Relaxed crystal structures

Mn3Al (Pm-3m), relaxed in r2SCAN:
{"group": "Pm-3m", "cell": {"a": 3.828}, "sites": [["Al", "1a", 0, 0, 0], ["Mn", "3c", 0, 0.5, 0.5]]}

Mn2FeIr (P4/mmm), relaxed in r2SCAN:
{"group": "P4/mmm", "cell": {"a": 3.743, "c": 3.782}, "sites": [["Ir", "1a", 0, 0, 0], ["Fe", "1c", 0.5, 0.5, 0], ["Mn", "2e", 0, 0.5, 0.5]]}

Mn2FeOs (P4/mmm), relaxed in r2SCAN:
{"group": "P4/mmm", "cell": {"a": 3.674, "c": 3.92}, "sites": [["Os", "1a", 0, 0, 0], ["Fe", "1c", 0.5, 0.5, 0], ["Mn", "2e", 0, 0.5, 0.5]]}

Mn4Ir3Al (I-4m2), relaxed in r2SCAN:
{"group": "I-4m2", "cell": {"a": 3.763, "c": 15.616}, "sites": [["Al", "2a", 0, 0, 0], ["Ir", "2b", 0, 0, 0.5], ["Mn", "4e", 0, 0, 0.2488], ["Mn", "4f", 0, 0.5, 0.1252], ["Ir", "4f", 0, 0.5, 0.8694]]}

Mn5FeIr2 (P4/mmm), relaxed in r2SCAN:
{"group": "P4/mmm", "cell": {"a": 3.774, "c": 7.623}, "sites": [["Ir", "1a", 0, 0, 0], ["Ir", "1b", 0, 0, 0.5], ["Fe", "1c", 0.5, 0.5, 0], ["Mn", "1d", 0.5, 0.5, 0.5], ["Mn", "4i", 0, 0.5, 0.2443]]}

Y2Mn3Al (R-3m), relaxed in r2SCAN:
{"group": "R-3m", "cell": {"a": 5.552, "c": 13.705}, "sites": [["Al", "3a", 0, 0, 0], ["Y", "6c", 0, 0, 0.3756], ["Mn", "9d", 0.5, 0, 0.5]]}

Mn2FePt (P4/mmm), relaxed in r2SCAN:
{"group": "P4/mmm", "cell": {"a": 3.806, "c": 3.759}, "sites": [["Pt", "1a", 0, 0, 0], ["Fe", "1c", 0.5, 0.5, 0], ["Mn", "2e", 0, 0.5, 0.5]]}

MnFe (P4/mmm), relaxed in r2SCAN:
{"group": "P4/mmm", "cell": {"a": 2.505, "c": 4.043}, "sites": [["Fe", "1a", 0, 0, 0], ["Mn", "1d", 0.5, 0.5, 0.5]]}

Mn3Fe (P4/mmm), relaxed in r2SCAN:
{"group": "P4/mmm", "cell": {"a": 3.827, "c": 3.574}, "sites": [["Mn", "1a", 0, 0, 0], ["Mn", "2e", 0, 0.5, 0.5], ["Fe", "1c", 0.5, 0.5, 0]]}

Mn3FeIr2 (Amm2), relaxed in r2SCAN:
{"group": "Amm2", "cell": {"a": 3.625, "b": 3.849, "c": 11.653}, "sites": [["Mn", "2a", 0, 0, 0], ["Ir", "2a", 0, 0, 0.3348], ["Ir", "2a", 0, 0, 0.6659], ["Mn", "2b", 0.5, 0, 0.5041], ["Fe", "2b", 0.5, 0, 0.1713], ["Mn", "2b", 0.5, 0, 0.829]]}
